Relaxed crystal structures

K6CdF8 (Fm-3m), relaxed in r2SCAN:
{"group": "Fm-3m", "cell": {"a": 10.543}, "sites": [["K", "24d", 0, 0.25, 0.25], ["Cd", "4a", 0, 0, 0], ["F", "8c", 0.25, 0.25, 0.25], ["F", "24e", 0.2135, 0, 0]]}

K3BAs2 (C2/c), relaxed in r2SCAN:
{"group": "C2/c", "cell": {"a": 9.583, "b": 9.072, "c": 9.211, "beta": 111.63}, "sites": [["K", "4e", 0, 0.1466, 0.25], ["K", "8f", 0.202, 0.4469, 0.9811], ["B", "4e", 0, 0.7833, 0.25], ["As", "8f", 0.1327, 0.2219, 0.644]]}

K2ZnSiTe4 (C2/c), relaxed in r2SCAN:
{"group": "C2/c", "cell": {"a": 11.937, "b": 11.688, "c": 16.572, "beta": 101.57}, "sites": [["K", "8f", 0.4647, 0.1819, 0.1069], ["K", "8f", 0.2174, 0.0519, 0.6168], ["Zn", "8f", 0.3982, 0.1862, 0.8278], ["Si", "8f", 0.1428, 0.0632, 0.3461], ["Te", "4e", 0, 0.9349, 0.25], ["Te", "4e", 0, 0.4577, 0.25], ["Te", "8f", 0.2353, 0.41, 0.072], ["Te", "8f", 0.2568, 0.1837, 0.2683], ["Te", "8f", 0.4666, 0.3273, 0.5651]]}
